Relaxed point defects in LaPt3Be2 (P6/mmm)

Each is one defect in a periodic cell, named by the atoms that it adds and removes. Nearby atoms may have rearranged, and its site needn't be the most stable one. Unless it was free, the lattice is the bulk crystal's, which may come from another functional.

One Pt vacancy (Be18La9Pt26), relaxed in r2SCAN:
53
Lattice="-8.2847 -4.7832 0 8.2847 -4.7832 0 0 0 10.6539" pbc="T T T"
Be -5.523 -6.374 0.017
La -8.271 -4.783 0.004
La -2.776 -4.783 0.004
Be -5.523 -3.193 0.017
Pt -1.381 -7.175 1.776
Pt 1.405 -7.204 1.776
Pt -4.167 -7.146 1.776
Pt -0.04 -4.783 1.776
Pt 5.564 -4.783 1.776
Pt -4.167 -2.421 1.776
Pt -1.381 -2.392 1.776
Pt 1.405 -2.362 1.776
Be -5.523 -6.374 3.534
La -8.271 -4.783 3.547
La -2.776 -4.783 3.547
Be -5.523 -3.193 3.534
Be -2.745 -7.96 3.555
Be -0.016 -6.39 3.555
La 2.762 -4.783 3.56
Be -0.016 -3.177 3.555
Be -2.745 -1.606 3.555
Pt -1.381 -7.175 5.34
Pt 1.381 -7.173 5.31
Pt 4.143 -7.173 5.31
Pt -5.523 -4.783 5.3
Pt -0.001 -4.783 5.31
Pt 5.524 -4.783 5.31
Pt -1.381 -2.392 5.34
Pt 1.381 -2.393 5.31
Pt 4.143 -2.393 5.31
Be 2.762 -7.966 7.103
Be 0.021 -6.37 7.103
Be 5.502 -6.37 7.103
La -2.752 -4.783 7.103
La 2.762 -4.783 7.103
La 8.275 -4.783 7.103
Be 0.021 -3.196 7.103
Be 5.502 -3.196 7.103
Be 2.762 -1.6 7.103
Pt -1.381 -7.175 8.865
Pt 1.381 -7.173 8.895
Pt 4.143 -7.173 8.895
Pt -5.523 -4.783 8.906
Pt -0.001 -4.783 8.895
Pt 5.524 -4.783 8.895
Pt -1.381 -2.392 8.865
Pt 1.381 -2.393 8.895
Pt 4.143 -2.393 8.895
La 2.762 -4.783 10.646
Be -2.745 -7.96 10.651
Be -0.016 -6.39 10.651
Be -0.016 -3.177 10.651
Be -2.745 -1.606 10.651
